Relaxed structures: R-3m KNdTe2(10-14) on P21/c Ba3As14(010)

3 cells of KNdTe2(10-14) on 2 of Ba3As14(010), with [20-2-1] along [101]; the film is strained by +3.8% and −0.2% in the plane and −0.5% along its normal. The learned potential PET-MAD placed the film on the substrate, for up to three pairs of terminations. DFT then relaxed up to 6 Å on each side of the interface, with the rest of the substrate held and the rest of the film rigid, and the same atoms of each slab alone.

The interface (112 As, 24 Ba, 21 K, 21 Nd and 42 Te atoms), relaxed in r2SCAN+rVV10:
220
Lattice="-0.0321 10.0673 0 -13.7564 0 0 0 0 64" pbc="T T F"
As -12.68 8.619 6.648
As -5.802 8.619 6.648
As -11.01 7.128 7.595
As -4.132 7.128 7.595
As -12.303 5.113 8.027
As -5.424 5.113 8.027
As -7.492 8.39 8.271
As -0.614 8.39 8.271
Ba -11.964 0.874 8.804
Ba -5.085 0.874 8.804
As -7.236 6.113 9.193
As -0.358 6.113 9.193
As -10.852 8.13 9.842
As -3.974 8.13 9.842
As -7.678 1.896 10.543
As -0.8 1.896 10.543
As -13.157 8.009 10.495
As -6.279 8.009 10.495
Ba -10.291 5.042 10.669
Ba -3.413 5.042 10.669
As -9.895 1.777 11.385
As -3.017 1.777 11.385
As -13.357 3.762 11.669
As -6.478 3.762 11.669
As -13.089 1.395 12.522
As -6.211 1.395 12.522
Ba -9.014 8.783 12.703
Ba -2.136 8.783 12.703
As -8.08 4.774 13.121
As -1.202 4.774 13.121
As -9.478 2.815 13.558
As -2.6 2.815 13.558
As -11.208 6.353 13.602
As -4.329 6.353 13.602
As -7.753 1.319 14.372
As -0.874 1.319 14.372
As -12.933 7.849 14.417
As -6.055 7.849 14.417
As -11.535 9.808 14.854
As -4.657 9.808 14.854
Ba -12.437 3.749 15.272
Ba -5.559 3.749 15.272
As -9.665 6.428 15.454
As -2.786 6.428 15.454
As -9.959 8.79 16.329
As -3.081 8.79 16.329
As -13.329 6.801 16.59
As -6.451 6.801 16.59
Ba -6.878 0 17.408
Ba 0 0 17.408
As -9.576 3.163 17.358
As -2.698 3.163 17.358
As -11.091 6.904 17.457
As -4.212 6.904 17.457
As -7.338 3.266 18.225
As -0.459 3.266 18.225
As -10.707 1.278 18.486
As -3.829 1.278 18.486
As -11.002 3.639 19.362
As -4.124 3.639 19.362
Ba -8.23 6.318 19.544
Ba -1.352 6.318 19.544
As -9.131 0.26 19.961
As -2.253 0.26 19.961
As -7.734 2.218 20.398
As -0.856 2.218 20.398
As -12.914 8.748 20.443
As -6.036 8.748 20.443
As -9.459 3.714 21.213
As -2.581 3.714 21.213
As -11.189 7.252 21.258
As -4.311 7.252 21.258
As -12.586 5.293 21.695
As -5.708 5.293 21.695
Ba -11.653 1.285 22.112
Ba -4.775 1.285 22.112
As -7.579 8.673 22.294
As -0.701 8.673 22.294
As -7.284 6.311 23.17
As -0.406 6.311 23.17
As -10.793 8.3 23.431
As -3.914 8.3 23.431
As -7.635 1.871 24.199
As -0.757 1.871 24.199
Ba -10.333 5.034 24.248
Ba -3.455 5.034 24.248
As -13.031 8.197 24.298
As -6.153 8.197 24.298
As -9.874 1.768 25.066
As -2.996 1.768 25.066
As -13.383 3.756 25.327
As -6.504 3.756 25.327
As -13.088 1.394 26.202
As -6.209 1.394 26.202
Ba -9.014 8.783 26.384
Ba -2.136 8.783 26.384
As -8.08 4.774 26.802
As -1.202 4.774 26.802
As -9.478 2.815 27.239
As -2.6 2.815 27.239
As -11.208 6.353 27.284
As -4.329 6.353 27.284
As -7.753 1.319 28.054
As -0.874 1.319 28.054
As -12.933 7.849 28.098
As -6.055 7.849 28.098
As -11.535 9.808 28.535
As -4.657 9.808 28.535
Ba -5.633 3.783 28.98
Ba -12.554 3.883 28.988
As -9.681 6.386 29.138
As -2.775 6.366 29.108
As -3.032 8.738 29.952
As -9.949 8.76 29.991
As -6.431 6.847 30.32
As -13.354 6.934 30.344
As -2.715 2.785 30.769
Ba -6.873 0.083 30.976
Ba -0.074 0.225 31.073
As -10.263 2.56 31.099
As -11.099 6.904 31.135
As -4.175 6.892 31.115
As -7.972 3.17 31.456
As -0.739 3.453 31.945
As -3.623 0.843 32.147
As -4.583 3.112 32.374
As -10.794 0.708 32.657
As -11.331 3.033 33.319
Ba -8.372 6.356 33.258
Ba -1.581 6.454 33.365
As -8.772 0.074 33.731
As -7.661 2.27 33.707
As -2.134 0.481 33.938
As -1.395 2.818 34.214
As -3.516 4.036 34.283
As -9.419 3.635 34.552
Te -11.724 6.351 36.528
Te -7.068 6.423 36.567
Te -2.388 6.465 36.795
K -4.751 9.386 36.847
K -9.418 9.374 36.997
K -0.212 9.341 37.057
Nd -4.767 4.217 37.164
Te -11.697 1.985 37.327
Te -7.06 2.065 37.325
Nd -0.186 4.161 37.263
Te -2.499 1.991 37.433
Nd -9.422 4.299 37.364
Te -4.784 4.259 40.325
K -11.696 7.026 40.329
K -7.076 7.029 40.327
Te -0.187 4.232 40.355
K -2.505 7.023 40.365
Nd -11.662 1.93 40.465
Nd -7.061 1.958 40.458
Nd -2.508 1.971 40.508
Te -9.381 4.217 40.461
Te -9.389 9.778 40.55
Te -4.813 9.785 40.545
Te -0.238 9.78 40.575
Te -11.661 1.954 43.64
Te -7.076 1.954 43.64
Te -2.49 1.954 43.64
K -9.381 4.734 43.765
K -4.796 4.734 43.765
K -0.21 4.734 43.765
Nd -9.397 9.768 43.765
Nd -4.811 9.768 43.765
Nd -0.226 9.768 43.765
Te -11.687 7.515 43.891
Te -7.101 7.515 43.891
Te -2.516 7.515 43.891
Te -9.393 9.759 46.955
Te -4.808 9.759 46.955
Te -0.222 9.759 46.955
K -11.667 2.473 47.08
K -7.081 2.473 47.08
K -2.496 2.473 47.08
Nd -11.682 7.506 47.08
Nd -7.097 7.506 47.08
Nd -2.511 7.506 47.08
Te -9.387 5.253 47.206
Te -4.801 5.253 47.206
Te -0.216 5.253 47.206
Te -11.679 7.498 50.27
Te -7.093 7.498 50.27
Te -2.508 7.498 50.27
K -9.367 0.212 50.395
K -4.781 0.212 50.395
K -0.196 0.212 50.395
Nd -9.382 5.245 50.395
Nd -4.797 5.245 50.395
Nd -0.211 5.245 50.395
Te -11.672 2.992 50.521
Te -7.087 2.992 50.521
Te -2.501 2.992 50.521
Te -9.387 5.183 53.659
Te -4.801 5.183 53.659
Te -0.216 5.183 53.659
Te -9.377 0.614 53.777
Te -4.791 0.614 53.777
Te -0.206 0.614 53.777
Nd -11.671 2.922 53.773
Nd -7.085 2.922 53.773
Nd -2.5 2.922 53.773
K -11.687 7.92 53.775
K -7.101 7.92 53.775
K -2.516 7.92 53.775
Nd -9.369 0.443 56.902
Nd -4.784 0.443 56.902
Nd -0.199 0.443 56.902
Te -11.669 2.752 57.008
Te -7.083 2.752 57.008
Te -2.498 2.752 57.008
K -9.383 5.603 57.146
K -4.797 5.603 57.146
K -0.212 5.603 57.146
Te -11.69 8.375 57.279
Te -7.105 8.375 57.279
Te -2.519 8.375 57.279

The strained slab of R-3m KNdTe2(10-14) alone (21 K, 21 Nd and 42 Te atoms), relaxed in r2SCAN+rVV10:
84
Lattice="-0.0321 10.0673 0 -13.7564 0 0 0 0 33.6" pbc="T T F"
Te -11.676 6.341 6.682
Te -7.09 6.341 6.682
Te -2.505 6.341 6.682
K -9.396 9.179 6.743
K -4.81 9.179 6.743
K -0.225 9.179 6.743
Te -11.672 1.986 6.965
Te -7.086 1.986 6.965
Te -2.501 1.986 6.965
Nd -9.381 4.247 7.117
Nd -4.796 4.247 7.117
Nd -0.21 4.247 7.117
Nd -11.67 1.785 10.144
Nd -7.084 1.785 10.144
Nd -2.499 1.785 10.144
K -11.687 6.89 10.134
K -7.101 6.89 10.134
K -2.516 6.89 10.134
Te -9.38 4.068 10.156
Te -4.794 4.068 10.156
Te -0.209 4.068 10.156
Te -9.407 9.641 10.267
Te -4.821 9.641 10.267
Te -0.236 9.641 10.267
Te -11.67 1.771 13.353
Te -7.084 1.771 13.353
Te -2.499 1.771 13.353
K -9.39 4.552 13.478
K -4.804 4.552 13.478
K -0.219 4.552 13.478
Nd -9.405 9.586 13.479
Nd -4.82 9.586 13.479
Nd -0.234 9.586 13.479
Te -11.695 7.332 13.604
Te -7.109 7.332 13.604
Te -2.524 7.332 13.604
Te -9.402 9.577 16.668
Te -4.816 9.577 16.668
Te -0.231 9.577 16.668
K -11.675 2.291 16.793
K -7.09 2.291 16.793
K -2.504 2.291 16.793
Nd -11.691 7.324 16.794
Nd -7.105 7.324 16.794
Nd -2.52 7.324 16.794
Te -9.395 5.071 16.919
Te -4.81 5.071 16.919
Te -0.224 5.071 16.919
Te -11.687 7.316 19.983
Te -7.102 7.316 19.983
Te -2.516 7.316 19.983
K -9.375 0.029 20.108
K -4.79 0.029 20.108
K -0.204 0.029 20.108
Nd -9.391 5.063 20.109
Nd -4.805 5.063 20.109
Nd -0.22 5.063 20.109
Te -11.681 2.809 20.234
Te -7.095 2.809 20.234
Te -2.51 2.809 20.234
Te -9.395 5 23.372
Te -4.81 5 23.372
Te -0.224 5 23.372
Te -9.385 0.432 23.49
Te -4.8 0.432 23.49
Te -0.214 0.432 23.49
Nd -11.679 2.74 23.486
Nd -7.094 2.74 23.486
Nd -2.508 2.74 23.486
K -11.695 7.737 23.488
K -7.11 7.737 23.488
K -2.524 7.737 23.488
Nd -9.378 0.261 26.615
Nd -4.793 0.261 26.615
Nd -0.207 0.261 26.615
Te -11.677 2.569 26.721
Te -7.092 2.569 26.721
Te -2.506 2.569 26.721
K -9.391 5.421 26.859
K -4.806 5.421 26.859
K -0.22 5.421 26.859
Te -11.699 8.192 26.992
Te -7.113 8.192 26.992
Te -2.528 8.192 26.992
